Relaxed structures from a DFT study of Co on Ga's site in InGaZnO4 (P2/m)

They can include metastable forms and reference structures, such as a clean host or a free molecule. Learned potentials proposed many of the starting structures, and made any amorphous part.

A periodic cell (CoGa23In24O96Zn24, net moment 4 μB), relaxed in HSE06:
168
Lattice="-6.6269 -7.6318 8.5523 -6.6422 7.5823 -8.6074 -3.3892 -9.5682 -8.6349" pbc="T T T"
O -9.942 -1.953 -14.924
O -13.345 -5.802 -12.822
O -6.71 -5.777 -12.799
O -8.353 -2.928 -12.794
O -10.012 -0.071 -12.783
O -10.001 -5.775 -12.688
O -11.649 -2.922 -12.694
O -8.315 2.811 -12.669
In -11.677 -4.839 -11.695
In -8.359 -4.828 -11.676
In -10.009 -1.97 -11.681
In -6.69 -1.96 -11.668
In -8.347 0.89 -11.677
O -11.703 -6.757 -10.698
O -6.713 -3.879 -10.671
O -8.362 -1.026 -10.671
O -8.359 -6.733 -10.562
O -10.011 -3.876 -10.565
Ga -13.357 -9.618 -8.65
Zn -11.679 -6.743 -8.712
Zn -5.044 -6.712 -8.703
Zn -6.689 -3.86 -8.685
Zn -8.338 -1.007 -8.687
Ga -6.718 -9.588 -8.621
Ga -8.371 -6.734 -8.62
Ga -10.02 -3.881 -8.622
Ga -5.034 -1.001 -8.597
Ga -6.682 1.851 -8.6
O -13.393 -7.739 -8.45
O -6.755 -7.704 -8.409
O -8.407 -4.852 -8.42
O -10.056 -1.999 -8.418
O -6.716 3.732 -8.393
O -9.969 -7.658 -8.321
O -11.619 -4.805 -8.323
O -4.984 -4.782 -8.289
O -6.631 -1.924 -8.295
O -8.279 0.929 -8.294
O -13.372 -9.629 -6.488
O -6.738 -9.6 -6.459
O -15.038 -6.778 -6.526
O -8.393 -6.744 -6.461
O -10.041 -3.894 -6.462
O -11.688 -1.04 -6.46
O -9.949 -9.552 -6.365
O -11.605 -6.7 -6.366
O -3.403 -3.861 -6.432
O -13.253 -3.848 -6.366
O -5.052 -1.012 -6.434
O -6.7 1.84 -6.432
O -8.345 4.692 -6.431
O -4.963 -6.653 -6.317
O -6.617 -3.812 -6.336
O -8.263 -0.962 -6.335
O -9.91 1.891 -6.337
O -4.92 4.763 -6.31
Ga -14.96 -10.56 -6.181
Ga -8.338 -10.524 -6.16
Ga -9.992 -7.669 -6.163
Co -3.402 -7.673 -6.157
Ga -11.64 -4.818 -6.164
Zn -11.665 -10.544 -6.099
Zn -5.035 -10.524 -6.071
Zn -13.332 -7.688 -6.103
Zn -6.687 -7.662 -6.072
Zn -8.333 -4.807 -6.069
Ga -5.003 -4.772 -6.125
Zn -9.981 -1.956 -6.073
Ga -6.652 -1.931 -6.132
Ga -8.299 0.919 -6.132
Zn -3.345 -1.927 -6.041
Zn -4.994 0.924 -6.042
Zn -6.639 3.775 -6.039
O -8.349 -10.53 -4.218
O -9.999 -7.675 -4.22
O -11.646 -4.821 -4.22
O -5.013 -4.789 -4.186
O -13.295 -1.97 -4.222
O -6.659 -1.939 -4.189
O -8.308 0.914 -4.188
O -9.991 -13.381 -4.111
O -11.642 -10.526 -4.113
O -13.295 -7.674 -4.118
O -6.656 -7.647 -4.088
O -8.304 -4.793 -4.083
O -9.951 -1.942 -4.086
O -3.32 -1.914 -4.055
O -11.598 0.915 -4.084
O -4.966 0.938 -4.055
In -11.669 -12.445 -3.122
In -8.352 -12.436 -3.094
In -10 -9.579 -3.103
In -6.682 -9.567 -3.09
In -11.652 -6.725 -3.107
In -8.331 -6.712 -3.09
In -5.012 -6.702 -3.073
In -13.298 -3.874 -3.105
In -9.98 -3.86 -3.089
In -6.662 -3.845 -3.07
In -3.344 -3.833 -3.058
In -11.626 -1.007 -3.096
In -8.31 -0.991 -3.075
In -4.992 -0.978 -3.056
In -1.675 -0.968 -3.054
In -9.959 1.863 -3.066
In -6.641 1.875 -3.059
In -3.322 1.887 -3.052
O -11.697 -14.363 -2.128
O -6.708 -11.484 -2.093
O -8.357 -8.63 -2.095
O -10.007 -5.778 -2.095
O -3.372 -5.748 -2.063
O -11.655 -2.923 -2.095
O -5.019 -2.895 -2.062
O -6.667 -0.043 -2.063
O -8.358 -14.341 -1.976
O -10.006 -11.483 -1.986
O -11.652 -8.628 -1.988
O -5.023 -8.609 -1.954
O -13.303 -5.777 -1.99
O -6.664 -5.752 -1.958
O -8.313 -2.897 -1.958
O -9.962 -0.047 -1.958
O -1.676 -2.87 -1.931
O -3.32 -0.015 -1.927
Zn -6.685 -11.472 -0.106
Zn -8.331 -8.615 -0.108
Zn -9.978 -5.762 -0.109
Zn -3.343 -5.735 -0.078
Zn -11.625 -2.908 -0.108
Zn -4.989 -2.88 -0.076
Zn -6.637 -0.028 -0.077
Ga -8.372 -14.348 -0.021
Ga -10.013 -11.487 -0.043
Ga -5.027 -8.611 -0.014
Ga -6.672 -5.756 -0.015
Ga -8.319 -2.902 -0.015
Ga -1.684 -2.878 0.012
O -9.981 -15.278 0.244
O -8.404 -12.457 0.157
O -10.05 -9.605 0.157
O -11.697 -6.751 0.158
O -5.061 -6.729 0.189
O -6.707 -3.874 0.187
O -8.356 -1.021 0.188
O -1.716 -0.994 0.225
O -6.626 -9.534 0.289
O -8.271 -6.678 0.284
O -9.918 -3.825 0.284
O -3.282 -3.798 0.313
O -11.569 -0.97 0.289
O -4.927 -0.942 0.314
O -6.691 -5.766 2.145
O -8.338 -2.914 2.147
O -8.255 -8.571 2.244
O -9.902 -5.719 2.243
O -4.913 -2.837 2.269
Ga -6.645 -9.548 2.442
Ga -8.289 -6.69 2.444
Ga -9.935 -3.839 2.445
Zn -8.33 -12.429 2.506
Zn -4.985 -6.685 2.537
Zn -6.63 -3.83 2.538
Ga -3.303 -3.811 2.477
O -8.298 -6.694 4.387
In -6.63 -5.731 5.519
O -6.658 -7.655 6.505
Zn -6.628 -7.64 8.484

A periodic cell (CoGa23In24O96Zn24, charge +1, net moment 3 μB), relaxed in HSE06:
168
Lattice="-6.6269 -7.6318 8.5523 -6.6422 7.5823 -8.6074 -3.3892 -9.5682 -8.6349" pbc="T T T"
O -9.954 -1.916 -14.908
O -9.989 -0.059 -12.959
O -13.357 -5.814 -12.81
O -6.704 -5.783 -12.79
O -8.36 -2.929 -12.8
O -10.004 -5.785 -12.682
O -11.648 -2.929 -12.704
O -8.305 2.826 -12.68
In -11.68 -4.852 -11.69
In -8.357 -4.84 -11.672
In -10.01 -2 -11.693
In -6.687 -1.96 -11.672
In -8.31 0.912 -11.702
O -11.712 -6.766 -10.687
O -6.716 -3.878 -10.671
O -8.395 -1.003 -10.725
O -8.354 -6.742 -10.556
O -10.012 -3.885 -10.57
Zn -11.671 -6.738 -8.704
Zn -5.068 -6.711 -8.704
Zn -6.692 -3.857 -8.682
Zn -8.342 -1 -8.715
Ga -13.358 -9.619 -8.634
Ga -6.725 -9.598 -8.618
Ga -14.994 -6.752 -8.631
Ga -8.374 -6.734 -8.615
Ga -10.018 -3.877 -8.622
Ga -5.037 -0.998 -8.601
Ga -6.682 1.849 -8.601
Ga -8.33 4.691 -8.596
O -10.053 -1.993 -8.451
O -13.4 -7.731 -8.405
O -6.752 -7.71 -8.39
O -8.407 -4.853 -8.423
O -6.717 3.73 -8.392
O -9.968 -7.663 -8.315
O -11.616 -4.801 -8.324
O -4.981 -4.797 -8.271
O -6.641 -1.917 -8.319
O -8.282 0.929 -8.318
O -13.367 -9.633 -6.481
O -6.748 -9.61 -6.459
O -15.062 -6.786 -6.475
O -8.391 -6.739 -6.464
O -10.037 -3.878 -6.472
O -11.681 -1.035 -6.472
O -9.95 -9.554 -6.365
O -11.601 -6.689 -6.367
O -3.402 -3.851 -6.438
O -13.246 -3.831 -6.373
O -5.058 -1.014 -6.446
O -6.706 1.832 -6.437
O -8.354 4.678 -6.429
O -4.933 -6.679 -6.311
O -6.615 -3.808 -6.349
O -8.266 -0.961 -6.341
O -9.91 1.883 -6.335
O -4.924 4.76 -6.301
Ga -14.952 -10.564 -6.179
Ga -8.347 -10.536 -6.161
Ga -9.99 -7.67 -6.165
Co -3.382 -7.665 -6.19
Ga -11.633 -4.805 -6.164
Zn -11.657 -10.554 -6.094
Zn -5.058 -10.54 -6.076
Zn -13.306 -7.698 -6.105
Zn -6.701 -7.678 -6.082
Zn -8.335 -4.8 -6.072
Ga -4.999 -4.762 -6.134
Zn -9.978 -1.947 -6.064
Ga -6.657 -1.927 -6.132
Ga -8.301 0.915 -6.126
Zn -3.345 -1.911 -6.046
Zn -4.997 0.922 -6.041
Zn -6.643 3.764 -6.035
O -8.353 -10.537 -4.217
O -9.997 -7.675 -4.224
O -11.643 -4.809 -4.222
O -5.015 -4.796 -4.204
O -13.289 -1.953 -4.215
O -6.66 -1.939 -4.191
O -8.312 0.91 -4.181
O -9.993 -13.382 -4.109
O -11.64 -10.531 -4.108
O -13.283 -7.672 -4.128
O -6.653 -7.647 -4.105
O -8.305 -4.788 -4.089
O -9.953 -1.932 -4.078
O -3.319 -1.911 -4.059
O -11.597 0.915 -4.078
O -4.967 0.933 -4.053
In -11.669 -12.447 -3.116
In -8.357 -12.437 -3.093
In -10 -9.579 -3.1
In -6.686 -9.571 -3.101
In -11.64 -6.719 -3.108
In -8.336 -6.708 -3.099
In -5.036 -6.69 -3.093
In -13.288 -3.86 -3.101
In -9.978 -3.852 -3.086
In -6.668 -3.839 -3.075
In -3.342 -3.831 -3.071
In -11.625 -1.001 -3.084
In -8.311 -0.99 -3.066
In -4.993 -0.982 -3.056
In -1.676 -0.967 -3.052
In -9.961 1.856 -3.061
In -6.642 1.867 -3.052
In -3.323 1.88 -3.051
O -11.683 -14.376 -2.109
O -6.711 -11.487 -2.094
O -8.351 -8.627 -2.105
O -10.004 -5.772 -2.097
O -3.368 -5.788 -2.12
O -11.653 -2.911 -2.083
O -5.014 -2.908 -2.072
O -6.666 -0.049 -2.057
O -10.003 -11.493 -1.973
O -11.655 -8.626 -1.995
O -4.993 -8.592 -2.005
O -13.296 -5.77 -1.999
O -6.668 -5.75 -1.97
O -8.314 -2.894 -1.955
O -8.389 -14.358 -1.943
O -1.678 -2.869 -1.933
O -9.971 -0.039 -1.935
O -3.317 -0.018 -1.92
Zn -6.673 -11.459 -0.108
Zn -8.328 -8.611 -0.116
Zn -9.98 -5.76 -0.11
Zn -3.34 -5.745 -0.111
Zn -11.627 -2.912 -0.098
Zn -4.989 -2.891 -0.082
Zn -6.639 -0.033 -0.072
Ga -10.012 -11.483 -0.036
Ga -5.016 -8.603 -0.036
Ga -6.672 -5.756 -0.023
Ga -8.321 -2.905 -0.013
O -10.05 -9.602 0.15
O -8.396 -12.463 0.192
O -11.697 -6.749 0.152
O -5.057 -6.726 0.159
O -6.709 -3.877 0.185
O -8.36 -1.023 0.195
O -1.716 -1.002 0.245
O -6.613 -9.521 0.257
O -8.27 -6.675 0.283
O -9.921 -3.824 0.291
O -3.284 -3.816 0.294
O -11.584 -0.962 0.322
O -4.931 -0.954 0.313
O -9.976 -15.279 0.406
O -6.684 -5.773 2.146
O -8.248 -8.572 2.235
O -9.903 -5.723 2.246
O -8.337 -2.92 2.151
O -4.911 -2.848 2.269
Ga -6.635 -9.534 2.445
Ga -8.288 -6.69 2.434
Ga -9.935 -3.845 2.448
Zn -8.325 -12.393 2.502
Zn -4.979 -6.687 2.536
Zn -6.63 -3.837 2.533
Ga -3.309 -3.826 2.483
O -8.299 -6.697 4.385
In -6.637 -5.735 5.489
O -6.663 -7.634 6.528
Zn -6.64 -7.666 8.483

A periodic cell (CoGa23In24O96Zn24, charge -1, net moment 3 μB), relaxed in HSE06:
168
Lattice="-6.6269 -7.6318 8.5523 -6.6422 7.5823 -8.6074 -3.3892 -9.5682 -8.6349" pbc="T T T"
Zn -10.022 -1.99 -17.22
O -9.955 -2.066 -15.031
Ga -8.35 -2.937 -14.75
O -13.342 -5.798 -12.827
O -6.703 -5.777 -12.792
O -8.356 -2.924 -12.799
O -10 -5.767 -12.702
O -11.651 -2.917 -12.69
O -10.013 -0.07 -12.718
O -8.316 2.807 -12.667
In -11.675 -4.832 -11.705
In -8.36 -4.821 -11.689
In -10.008 -1.963 -11.679
In -6.693 -1.96 -11.678
In -8.354 0.887 -11.666
O -11.69 -6.746 -10.71
O -6.726 -3.871 -10.676
O -8.35 -1.034 -10.655
O -8.373 -6.72 -10.571
O -10.011 -3.871 -10.564
Zn -11.676 -6.745 -8.72
Zn -6.697 -3.849 -8.692
Zn -8.341 -1.004 -8.681
Ga -6.729 -9.593 -8.623
Ga -14.995 -6.755 -8.596
Ga -8.374 -6.737 -8.625
Zn -5.036 -6.704 -8.611
Ga -10.023 -3.881 -8.623
Ga -5.031 -0.996 -8.6
Ga -6.682 1.853 -8.598
O -13.362 -7.757 -8.494
O -6.783 -7.72 -8.45
O -8.411 -4.852 -8.419
O -10.059 -1.999 -8.406
O -6.718 3.733 -8.393
O -9.972 -7.663 -8.33
O -11.621 -4.805 -8.323
O -4.986 -4.728 -8.338
O -6.63 -1.91 -8.289
O -8.282 0.934 -8.287
O -14.938 -6.724 -6.582
O -13.377 -9.636 -6.491
O -6.742 -9.6 -6.461
O -8.401 -6.748 -6.465
O -10.042 -3.896 -6.459
O -11.689 -1.03 -6.452
O -9.954 -9.553 -6.359
O -11.596 -6.701 -6.365
O -5.069 -6.609 -6.418
O -3.412 -3.864 -6.43
O -13.245 -3.836 -6.355
O -5.05 -1.005 -6.427
O -6.698 1.842 -6.434
O -8.353 4.686 -6.437
O -6.628 -3.798 -6.337
O -8.267 -0.958 -6.333
O -9.919 1.889 -6.333
O -4.906 4.747 -6.313
Ga -8.338 -10.523 -6.162
Ga -9.992 -7.672 -6.165
Ga -11.643 -4.821 -6.167
Zn -11.673 -10.547 -6.1
Zn -5.024 -10.519 -6.073
Zn -13.328 -7.691 -6.106
Zn -6.68 -7.654 -6.071
Co -3.363 -7.651 -6.125
Zn -8.33 -4.813 -6.076
Ga -5.02 -4.782 -6.139
Zn -9.985 -1.958 -6.071
Ga -6.652 -1.925 -6.138
Ga -8.301 0.925 -6.134
Zn -6.639 3.785 -6.053
Zn -3.344 -1.932 -6.041
Zn -4.989 0.929 -6.039
O -8.346 -10.531 -4.22
O -9.999 -7.675 -4.219
O -11.647 -4.829 -4.222
O -5.015 -4.788 -4.186
O -13.293 -1.966 -4.211
O -6.658 -1.936 -4.193
O -8.305 0.92 -4.195
O -9.995 -13.394 -4.084
O -11.645 -10.532 -4.114
O -13.295 -7.675 -4.113
O -6.659 -7.649 -4.078
O -8.303 -4.797 -4.087
O -9.956 -1.944 -4.087
O -3.312 -1.911 -4.054
O -11.61 0.918 -4.058
O -4.96 0.949 -4.055
In -11.668 -12.447 -3.093
In -8.348 -12.434 -3.086
In -10 -9.578 -3.115
In -6.681 -9.565 -3.091
In -11.654 -6.728 -3.107
In -8.329 -6.715 -3.089
In -5.008 -6.703 -3.069
In -13.301 -3.878 -3.112
In -9.979 -3.864 -3.097
In -6.659 -3.847 -3.076
In -3.346 -3.833 -3.067
In -11.628 -1.006 -3.067
In -8.307 -0.992 -3.087
In -4.99 -0.975 -3.067
In -9.956 1.868 -3.059
In -6.637 1.881 -3.069
In -1.67 -0.966 -3.025
In -3.317 1.893 -3.023
O -11.711 -14.352 -2.089
O -6.7 -11.477 -2.095
O -8.36 -8.632 -2.093
O -10.006 -5.782 -2.097
O -11.653 -2.943 -2.102
O -5.021 -2.89 -2.067
O -6.666 -0.04 -2.073
O -8.323 -14.319 -1.975
O -10 -11.461 -2
O -11.65 -8.628 -1.988
O -13.303 -5.781 -1.986
O -6.664 -5.751 -1.957
O -3.373 -5.731 -2.047
O -8.31 -2.899 -1.965
O -9.939 -0.052 -1.978
O -5.033 -8.613 -1.938
O -1.678 -2.885 -1.934
O -3.337 -0.022 -1.936
Ga -10.01 -11.47 -0.054
Zn -6.686 -11.463 -0.108
Zn -8.327 -8.61 -0.108
Zn -9.97 -5.768 -0.11
Zn -3.35 -5.733 -0.071
Zn -11.615 -2.922 -0.115
Zn -4.994 -2.883 -0.081
Zn -6.636 -0.028 -0.087
Ga -5.031 -8.608 -0.007
Ga -6.672 -5.757 -0.012
Ga -8.314 -2.909 -0.02
Ga -1.692 -2.877 0.011
Ga -9.952 -0.056 -0.029
O -8.403 -12.422 0.121
O -9.952 -15.26 0.161
O -10.045 -9.588 0.166
O -11.694 -6.747 0.16
O -5.064 -6.727 0.193
O -6.705 -3.878 0.181
O -11.524 -1 0.235
O -8.341 -1.031 0.186
O -1.746 -1.007 0.185
O -6.628 -9.529 0.3
O -8.268 -6.68 0.282
O -9.906 -3.837 0.279
O -3.292 -3.799 0.318
O -4.939 -0.95 0.316
O -6.693 -5.765 2.15
O -8.331 -2.92 2.149
O -8.253 -8.564 2.258
O -9.892 -5.723 2.25
O -4.923 -2.84 2.277
Zn -8.328 -12.426 2.501
Ga -6.643 -9.541 2.455
Ga -8.283 -6.689 2.48
Ga -9.926 -3.843 2.456
Ga -3.309 -3.809 2.477
Zn -4.993 -6.681 2.569
Zn -6.632 -3.835 2.57
O -8.289 -6.688 4.416
In -6.625 -5.729 5.611
O -6.656 -7.673 6.543

A periodic cell (CoGa23In24O96Zn24, net moment 4 μB), relaxed in HSE06:
168
Lattice="-6.6269 -7.6318 8.5523 -6.6422 7.5823 -8.6074 -3.3892 -9.5682 -8.6349" pbc="T T T"
O -9.942 -1.953 -14.925
O -13.345 -5.802 -12.824
O -6.709 -5.777 -12.801
O -8.352 -2.928 -12.795
O -10.011 -0.071 -12.784
O -10 -5.776 -12.69
O -11.648 -2.922 -12.696
O -8.315 2.811 -12.67
In -11.676 -4.84 -11.696
In -8.358 -4.828 -11.677
In -10.008 -1.971 -11.683
In -6.69 -1.96 -11.67
In -8.346 0.89 -11.679
O -11.703 -6.757 -10.7
O -6.713 -3.88 -10.673
O -8.362 -1.027 -10.673
O -8.359 -6.734 -10.564
O -10.01 -3.876 -10.566
Ga -13.357 -9.618 -8.652
Zn -11.678 -6.744 -8.713
Zn -5.044 -6.712 -8.704
Zn -6.689 -3.861 -8.687
Zn -8.338 -1.007 -8.689
Ga -6.717 -9.588 -8.622
Ga -8.37 -6.735 -8.622
Ga -10.02 -3.882 -8.623
Ga -5.034 -1.001 -8.599
Ga -6.681 1.851 -8.601
O -13.392 -7.74 -8.451
O -6.755 -7.705 -8.411
O -8.407 -4.853 -8.422
O -10.056 -2 -8.419
O -6.715 3.732 -8.395
O -9.968 -7.659 -8.323
O -11.618 -4.805 -8.325
O -4.983 -4.783 -8.291
O -6.631 -1.924 -8.297
O -8.278 0.929 -8.295
O -13.372 -9.629 -6.49
O -6.737 -9.6 -6.461
O -15.037 -6.779 -6.528
O -8.392 -6.745 -6.463
O -10.04 -3.894 -6.464
O -11.688 -1.04 -6.462
O -9.949 -9.552 -6.367
O -11.605 -6.7 -6.367
O -3.403 -3.862 -6.434
O -13.252 -3.849 -6.368
O -5.052 -1.012 -6.435
O -6.699 1.84 -6.434
O -8.345 4.691 -6.433
O -4.963 -6.654 -6.319
O -6.616 -3.812 -6.338
O -8.263 -0.962 -6.337
O -9.91 1.89 -6.339
O -4.919 4.763 -6.312
Ga -14.96 -10.56 -6.182
Ga -8.337 -10.524 -6.162
Ga -9.992 -7.67 -6.165
Co -3.402 -7.674 -6.159
Ga -11.639 -4.818 -6.166
Zn -11.665 -10.545 -6.101
Zn -5.034 -10.524 -6.073
Zn -13.331 -7.689 -6.105
Zn -6.687 -7.662 -6.074
Zn -8.333 -4.808 -6.071
Ga -5.002 -4.773 -6.127
Zn -9.98 -1.957 -6.074
Ga -6.651 -1.931 -6.133
Ga -8.298 0.919 -6.134
Zn -3.345 -1.927 -6.043
Zn -4.993 0.923 -6.044
Zn -6.638 3.775 -6.041
O -8.348 -10.531 -4.22
O -9.998 -7.675 -4.222
O -11.646 -4.822 -4.222
O -5.013 -4.789 -4.188
O -13.294 -1.971 -4.224
O -6.658 -1.939 -4.19
O -8.308 0.914 -4.19
O -9.991 -13.382 -4.113
O -11.642 -10.527 -4.115
O -13.295 -7.674 -4.12
O -6.656 -7.648 -4.089
O -8.303 -4.794 -4.085
O -9.95 -1.943 -4.088
O -3.319 -1.914 -4.056
O -11.598 0.915 -4.086
O -4.965 0.938 -4.056
In -11.669 -12.445 -3.123
In -8.352 -12.436 -3.095
In -10 -9.579 -3.105
In -6.682 -9.567 -3.092
In -11.651 -6.726 -3.108
In -8.331 -6.713 -3.092
In -5.012 -6.702 -3.075
In -13.298 -3.874 -3.107
In -9.979 -3.86 -3.091
In -6.662 -3.845 -3.072
In -3.344 -3.833 -3.06
In -11.626 -1.008 -3.098
In -8.309 -0.992 -3.076
In -4.992 -0.979 -3.058
In -1.674 -0.968 -3.056
In -9.959 1.862 -3.068
In -6.64 1.874 -3.06
In -3.322 1.886 -3.054
O -11.697 -14.364 -2.13
O -6.708 -11.485 -2.094
O -8.357 -8.631 -2.096
O -10.007 -5.778 -2.097
O -3.371 -5.748 -2.065
O -11.654 -2.924 -2.096
O -5.018 -2.895 -2.063
O -6.667 -0.043 -2.064
O -8.357 -14.341 -1.978
O -10.005 -11.483 -1.988
O -11.651 -8.628 -1.99
O -5.023 -8.609 -1.956
O -13.302 -5.778 -1.992
O -6.664 -5.752 -1.96
O -8.312 -2.897 -1.96
O -9.961 -0.047 -1.96
O -1.676 -2.87 -1.933
O -3.32 -0.015 -1.929
Zn -6.685 -11.472 -0.107
Zn -8.331 -8.616 -0.11
Zn -9.978 -5.762 -0.111
Zn -3.343 -5.736 -0.08
Zn -11.625 -2.908 -0.11
Zn -4.988 -2.881 -0.077
Zn -6.637 -0.028 -0.079
Ga -8.372 -14.349 -0.023
Ga -10.013 -11.487 -0.045
Ga -5.027 -8.611 -0.015
Ga -6.671 -5.756 -0.017
Ga -8.319 -2.903 -0.017
Ga -1.683 -2.878 0.01
O -9.98 -15.278 0.242
O -8.404 -12.458 0.155
O -10.05 -9.605 0.155
O -11.697 -6.752 0.157
O -5.06 -6.729 0.187
O -6.707 -3.874 0.185
O -8.355 -1.021 0.186
O -1.715 -0.994 0.223
O -6.626 -9.534 0.287
O -8.271 -6.679 0.283
O -9.917 -3.825 0.282
O -3.282 -3.798 0.312
O -11.569 -0.971 0.288
O -4.927 -0.942 0.312
O -6.691 -5.767 2.143
O -8.338 -2.914 2.145
O -8.255 -8.571 2.242
O -9.902 -5.72 2.241
O -4.913 -2.837 2.267
Ga -6.644 -9.548 2.44
Ga -8.289 -6.69 2.442
Ga -9.935 -3.839 2.443
Zn -8.329 -12.429 2.504
Zn -4.985 -6.685 2.535
Zn -6.63 -3.83 2.536
Ga -3.303 -3.812 2.475
O -8.298 -6.694 4.385
In -6.629 -5.732 5.517
O -6.658 -7.655 6.503
Zn -6.628 -7.64 8.481

A periodic cell (CoGa23In24O96Zn24, net moment 4 μB), relaxed in HSE06:
168
Lattice="-6.6269 -7.6318 8.5523 -6.6422 7.5823 -8.6074 -3.3892 -9.5682 -8.6349" pbc="T T T"
O -9.941 -1.951 -14.925
O -13.344 -5.801 -12.823
O -6.709 -5.776 -12.8
O -8.352 -2.927 -12.794
O -10.011 -0.07 -12.783
O -10 -5.774 -12.689
O -11.648 -2.921 -12.695
O -8.314 2.812 -12.669
In -11.676 -4.838 -11.695
In -8.358 -4.827 -11.676
In -10.008 -1.969 -11.681
In -6.689 -1.959 -11.669
In -8.346 0.891 -11.678
O -11.702 -6.756 -10.699
O -6.712 -3.879 -10.672
O -8.361 -1.025 -10.672
O -8.358 -6.732 -10.563
O -10.01 -3.875 -10.565
Ga -13.356 -9.617 -8.651
Zn -11.678 -6.742 -8.712
Zn -5.043 -6.711 -8.704
Zn -6.688 -3.86 -8.686
Zn -8.337 -1.006 -8.687
Ga -6.717 -9.587 -8.621
Ga -8.37 -6.733 -8.62
Ga -10.019 -3.88 -8.622
Ga -5.033 -1 -8.598
Ga -6.681 1.852 -8.6
O -13.392 -7.738 -8.45
O -6.754 -7.703 -8.409
O -8.406 -4.852 -8.42
O -10.055 -1.998 -8.418
O -6.715 3.733 -8.394
O -9.968 -7.657 -8.322
O -11.618 -4.804 -8.324
O -4.983 -4.781 -8.29
O -6.63 -1.923 -8.296
O -8.278 0.93 -8.294
O -13.371 -9.628 -6.488
O -6.737 -9.599 -6.46
O -15.037 -6.778 -6.526
O -8.392 -6.743 -6.462
O -10.04 -3.893 -6.463
O -11.687 -1.039 -6.461
O -9.948 -9.551 -6.366
O -11.604 -6.699 -6.366
O -3.402 -3.86 -6.433
O -13.252 -3.847 -6.366
O -5.051 -1.011 -6.434
O -6.699 1.841 -6.432
O -8.344 4.693 -6.431
O -4.963 -6.652 -6.317
O -6.616 -3.811 -6.336
O -8.262 -0.961 -6.336
O -9.909 1.892 -6.337
O -4.919 4.764 -6.31
Ga -14.959 -10.558 -6.181
Ga -8.337 -10.523 -6.16
Ga -9.991 -7.668 -6.163
Co -3.402 -7.671 -6.158
Ga -11.639 -4.817 -6.164
Zn -11.664 -10.543 -6.1
Zn -5.033 -10.523 -6.072
Zn -13.331 -7.687 -6.104
Zn -6.687 -7.661 -6.072
Zn -8.332 -4.807 -6.069
Ga -5.002 -4.771 -6.126
Zn -9.98 -1.955 -6.073
Ga -6.651 -1.93 -6.132
Ga -8.298 0.92 -6.132
Zn -3.344 -1.926 -6.042
Zn -4.993 0.925 -6.043
Zn -6.638 3.776 -6.04
O -8.348 -10.529 -4.218
O -9.998 -7.674 -4.221
O -11.645 -4.82 -4.221
O -5.012 -4.788 -4.186
O -13.294 -1.969 -4.223
O -6.658 -1.938 -4.189
O -8.307 0.915 -4.189
O -9.99 -13.381 -4.112
O -11.641 -10.525 -4.114
O -13.294 -7.673 -4.119
O -6.655 -7.646 -4.088
O -8.303 -4.793 -4.084
O -9.95 -1.941 -4.086
O -3.319 -1.913 -4.055
O -11.597 0.916 -4.084
O -4.965 0.939 -4.055
In -11.668 -12.444 -3.122
In -8.351 -12.435 -3.094
In -9.999 -9.578 -3.104
In -6.681 -9.566 -3.091
In -11.651 -6.724 -3.107
In -8.33 -6.711 -3.09
In -5.011 -6.701 -3.074
In -13.297 -3.873 -3.106
In -9.979 -3.859 -3.09
In -6.661 -3.844 -3.071
In -3.343 -3.832 -3.059
In -11.625 -1.006 -3.096
In -8.309 -0.99 -3.075
In -4.991 -0.977 -3.057
In -1.674 -0.967 -3.054
In -9.958 1.864 -3.067
In -6.64 1.876 -3.059
In -3.321 1.888 -3.053
O -11.696 -14.362 -2.129
O -6.707 -11.483 -2.093
O -8.356 -8.629 -2.095
O -10.006 -5.777 -2.096
O -3.371 -5.747 -2.064
O -11.654 -2.922 -2.095
O -5.018 -2.894 -2.062
O -6.666 -0.042 -2.063
O -8.357 -14.34 -1.977
O -10.005 -11.482 -1.987
O -11.651 -8.627 -1.989
O -5.022 -8.608 -1.955
O -13.302 -5.776 -1.99
O -6.663 -5.751 -1.959
O -8.312 -2.896 -1.958
O -9.961 -0.046 -1.959
O -1.675 -2.869 -1.931
O -3.319 -0.014 -1.928
Zn -6.684 -11.471 -0.106
Zn -8.33 -8.615 -0.109
Zn -9.977 -5.761 -0.11
Zn -3.342 -5.735 -0.079
Zn -11.624 -2.907 -0.109
Zn -4.988 -2.879 -0.076
Zn -6.636 -0.027 -0.077
Ga -8.371 -14.347 -0.022
Ga -10.012 -11.486 -0.044
Ga -5.026 -8.61 -0.014
Ga -6.671 -5.755 -0.016
Ga -8.318 -2.902 -0.016
Ga -1.683 -2.877 0.012
O -9.98 -15.276 0.243
O -8.403 -12.456 0.156
O -10.049 -9.604 0.157
O -11.696 -6.75 0.158
O -5.06 -6.728 0.188
O -6.706 -3.873 0.186
O -8.354 -1.02 0.187
O -1.715 -0.993 0.224
O -6.625 -9.533 0.288
O -8.27 -6.678 0.284
O -9.917 -3.824 0.284
O -3.281 -3.797 0.313
O -11.568 -0.969 0.288
O -4.926 -0.941 0.313
O -6.69 -5.765 2.145
O -8.337 -2.913 2.146
O -8.254 -8.57 2.243
O -9.901 -5.718 2.243
O -4.912 -2.836 2.269
Ga -6.644 -9.547 2.442
Ga -8.288 -6.689 2.443
Ga -9.934 -3.838 2.445
Zn -8.329 -12.428 2.505
Zn -4.984 -6.684 2.537
Zn -6.629 -3.829 2.537
Ga -3.302 -3.81 2.476
O -8.297 -6.693 4.386
In -6.629 -5.731 5.518
O -6.657 -7.654 6.505
Zn -6.627 -7.639 8.484
